Relaxed surfaces of Na2La2AlMn2O10 (I4/mmm)

Miller indices refer to the conventional cell with roughly a = 3.7 Å, c = 27.4 Å. A slab's termination, or an adsorbate's site, needn't be the most stable one. Unless it was free, the lattice is the bulk crystal's, which may come from another functional.

A (001) slab (1 Al, 2 La, 2 Mn, 2 Na and 10 O atoms, net moment 5.1 μB), relaxed in r2SCAN:
17
Lattice="3.7364 0 0 0 3.7364 0 0 0 27.1136" pbc="T T F"
O 0 0 7.815
Na 1.868 1.868 7.965
Mn 0 0 9.509
O 1.868 0 9.794
O 0 1.868 9.794
O 0 0 11.631
La 1.868 1.868 11.616
Al 0 0 13.557
O 1.868 0 13.557
O 0 1.868 13.557
O 0 0 15.482
La 1.868 1.868 15.498
O 1.868 0 17.319
O 0 1.868 17.319
Mn 0 0 17.605
Na 1.868 1.868 19.148
O 0 0 19.299

A (110) slab (4 Al, 8 La, 8 Mn, 8 Na and 40 O atoms, net moment 20 μB), relaxed in r2SCAN with the first 28 atoms held:
68
Lattice="5.284 0 0 -2.642 13.6856 0 0 0 26.2081" pbc="T T F"
Al 2.642 0 11.783
La 0 1.949 11.783
O 2.642 1.929 11.783
Mn 2.642 4.039 11.783
Na 0 5.651 11.783
O 2.642 5.737 11.783
O 0 7.949 11.783
Na 2.642 8.034 11.783
Mn 0 9.646 11.783
La 2.642 11.737 11.783
O 0 11.757 11.783
O 1.321 0 13.104
O 3.963 0 13.104
O 1.321 3.755 13.104
O 3.963 3.755 13.104
O -1.321 9.93 13.104
O 1.321 9.93 13.104
Al 0 0 14.425
O 0 1.929 14.425
La 2.642 1.949 14.425
Mn 0 4.039 14.425
O 0 5.737 14.425
Na 2.642 5.651 14.425
O 2.642 7.949 14.425
Na 0 8.034 14.425
Mn 2.642 9.646 14.425
La 0 11.737 14.425
O 2.642 11.757 14.425
O 4.03 3.795 7.979
O 1.388 9.891 7.979
O 1.753 0 8.103
O -0.002 1.842 9.089
La 2.692 1.878 9.104
La 0.05 11.808 9.104
O 2.64 11.843 9.089
Al 0.248 0 9.18
Mn -0.159 4.064 9.195
Mn 2.483 9.622 9.195
O 0.084 5.709 9.253
Na 2.578 5.72 9.345
Na -0.064 7.966 9.345
O 2.726 7.976 9.253
O 3.872 0 10.247
O 1.465 3.715 10.192
O -1.177 9.97 10.192
O 1.239 0 10.637
O 4.104 3.781 10.586
O 1.461 9.905 10.586
O 3.881 0 15.571
O 1.461 3.781 15.622
O -1.181 9.905 15.622
O 1.23 0 15.961
O 4.107 3.715 16.016
O 1.465 9.97 16.016
Na -0.064 5.72 16.863
Na 2.578 7.966 16.863
Al 2.89 0 17.028
Mn 2.483 4.064 17.013
O 2.726 5.709 16.955
O 0.084 7.976 16.955
Mn -0.159 9.622 17.013
O 2.64 1.842 17.119
La 0.05 1.878 17.104
O -0.002 11.843 17.119
La 2.692 11.808 17.104
O 4.395 0 18.105
O 1.388 3.795 18.229
O -1.254 9.891 18.229

A (101) slab (3 Al, 6 La, 6 Mn, 6 Na and 30 O atoms, net moment 15.6 μB), relaxed in r2SCAN with the first 19 atoms held:
51
Lattice="3.7364 0 0 -1.8682 13.8125 0 0 0 26.4897" pbc="T T F"
Na 0 7.455 11.266
O 1.868 9.334 11.522
La 0 11.124 11.766
O 1.868 13.054 12.03
La 1.868 1.173 12.294
O 0 2.963 12.538
Na 1.868 4.841 12.794
O 1.868 7.118 13.105
Mn 1.868 8.8 13.335
O 0 9.081 13.373
O 1.868 10.891 13.62
O 0 12.802 13.881
Al 1.868 12.802 13.881
O 0 0.9 14.142
O 1.868 2.71 14.389
Mn 0 2.991 14.427
O 0 4.673 14.657
Na 0 6.95 14.968
O 1.868 8.828 15.224
O 1.868 10.016 7.865
La 0 11.623 8.236
O 1.868 13.539 8.171
La 1.868 1.637 8.712
O 0 3.298 8.719
Na 1.868 5.348 9.347
O 1.868 7.674 9.439
Mn 1.868 9.319 9.497
O 0 9.639 9.656
O 1.868 11.447 9.934
O 0 13.313 10.098
Al 1.868 13.305 10.173
O 0 1.342 10.4
O 1.868 3.145 10.618
Mn 0 3.43 10.605
O 0 5.147 10.782
La 0 10.663 15.5
O 1.868 12.561 15.731
La 1.868 0.607 16.008
O 0 2.359 16.256
Na 1.868 4.374 16.436
O 1.868 6.728 17.034
Mn 1.868 8.498 16.983
O 0 8.569 17.255
O 1.868 10.429 17.282
Al 1.868 12.289 17.544
O 0 12.307 17.643
O 0 0.327 17.894
Mn 0 2.33 18.031
O 1.868 2.072 18.175
Na 0 6.276 18.219
O 0 3.987 18.304

A (103) slab (3 Al, 6 La, 6 Mn, 6 Na and 30 O atoms, net moment 15.6 μB), relaxed in r2SCAN with the first 23 atoms held:
51
Lattice="3.7364 0 0 -1.8682 14.7887 0 0 0 27.8815" pbc="T T F"
O 1.868 9.833 11.723
Mn 1.868 5.387 11.921
O 0 5.65 12.029
O 0 1.061 12.168
La 0 11.636 12.461
O 1.868 7.34 12.721
Na 0 3.187 13.039
O 1.868 13.308 13.146
O 0 9.125 13.452
Al 1.868 9.125 13.452
O 1.868 4.942 13.757
Na 1.868 0.274 13.865
O 1.868 10.909 14.183
La 0 6.613 14.442
O 1.868 2.4 14.735
O 0 12.6 14.875
Mn 1.868 12.863 14.983
O 1.868 8.417 15.181
Mn 1.868 3.971 15.379
O 0 4.234 15.486
O 1.868 14.434 15.626
La 0 10.22 15.919
O 1.868 5.924 16.179
O 1.868 5.649 7.838
Mn 1.868 7.095 8.611
O 0 7.343 8.579
O 1.868 8.931 9.235
Na 0 4.861 9.557
O 0 10.628 9.979
Al 1.868 10.618 10.059
O 1.868 6.524 10.295
O 1.868 12.34 10.787
Na 1.868 1.68 11.039
La 0 8.157 11
O 1.868 3.867 11.103
O 0 14.158 11.291
Mn 1.868 14.15 11.586
Na 0 1.849 16.129
O 1.868 11.83 16.598
Al 1.868 7.656 16.896
O 0 7.618 16.96
O 1.868 3.579 17.257
Na 0 13.343 17.381
O 1.868 9.391 17.621
La 0 5.159 17.715
O 0 10.998 18.359
Mn 1.868 11.229 18.611
O 1.868 6.909 18.76
O 1.868 12.823 18.981
La 0 8.715 19.219
O 1.868 10.174 20.019

A (114) slab (5 Al, 10 La, 10 Mn, 10 Na and 50 O atoms, net moment 25 μB), relaxed in r2SCAN with the first 31 atoms held:
85
Lattice="5.284 0 0 2.642 14.6703 0 0 0 27.9635" pbc="T T F"
Mn 2.642 14.632 11.86
La 2.642 8.094 12.168
O 5.284 8.113 12.175
Na 2.642 1.465 12.44
O 5.284 1.545 12.471
O 1.321 5.933 12.749
O 3.963 5.933 12.749
Al 5.284 9.912 12.87
O 3.963 13.891 12.99
O 6.605 13.891 12.99
O 2.642 3.609 13.268
Na 5.284 3.689 13.299
La 2.642 11.73 13.572
O 5.284 11.711 13.564
Mn 2.642 5.192 13.879
O 3.963 9.436 14.102
O 6.605 9.436 14.102
Mn 5.284 13.68 14.325
La 5.284 7.143 14.632
O 2.642 7.161 14.64
Na 5.284 0.514 14.905
O 2.642 0.594 14.936
O 1.321 4.982 15.214
O 3.963 4.982 15.214
Al 2.642 8.961 15.334
O 3.963 12.94 15.455
O 6.605 12.94 15.455
O 5.284 2.657 15.733
Na 2.642 2.737 15.764
O 2.642 10.76 16.029
La 5.284 10.778 16.036
O 6.064 13.416 7.586
O 2.142 6.583 7.828
O 4.473 7.801 8.028
Al 5.497 11.98 8.198
O 1.877 1.149 8.251
O 4.466 1.707 8.47
Na 5.51 5.659 8.557
La 2.827 14.083 8.584
Mn 3.062 7.411 8.854
O 3.968 11.766 8.942
O 6.588 11.073 9.107
Mn 3.085 1.39 9.33
O 2.817 9.033 9.646
La 5.445 9.043 9.831
Na 5.701 2.479 10.307
O 2.784 2.649 10.335
O 3.845 6.672 10.256
O 1.266 6.993 10.291
Al 2.703 10.948 10.3
O 3.878 0.121 10.356
O 1.272 0.152 10.579
O 5.448 4.599 10.742
Na 2.708 4.738 11.024
O 2.553 12.644 11.027
La 5.275 12.76 11.248
Mn 5.354 6.172 11.415
O 4.087 10.465 11.48
O 6.727 10.33 11.64
Mn 5.331 4.263 16.33
O 6.619 8.547 16.668
O 4.005 8.584 16.659
Mn 2.62 12.69 16.73
La 2.662 6.081 17.025
O 5.261 6.197 16.999
Na 5.326 14.467 17.147
O 2.698 14.285 17.431
O 1.258 4.085 17.667
O 3.918 4.097 17.778
Al 5.312 7.817 17.79
O 6.175 12.316 17.884
Na 0.351 1.841 17.966
O 3.572 11.857 18.444
O 2.591 1.678 18.508
La 2.694 9.169 18.676
O 5.389 9.931 18.84
O 1.351 7.306 18.952
O 4.016 7.364 18.979
Mn 3.184 3.126 19.079
Mn 5.166 11.62 19.085
La 5.484 5.242 19.457
Na 7.482 13.509 19.566
O 4.628 2.865 19.878
O 2.366 4.274 20.026
O 5.547 12.251 20.52
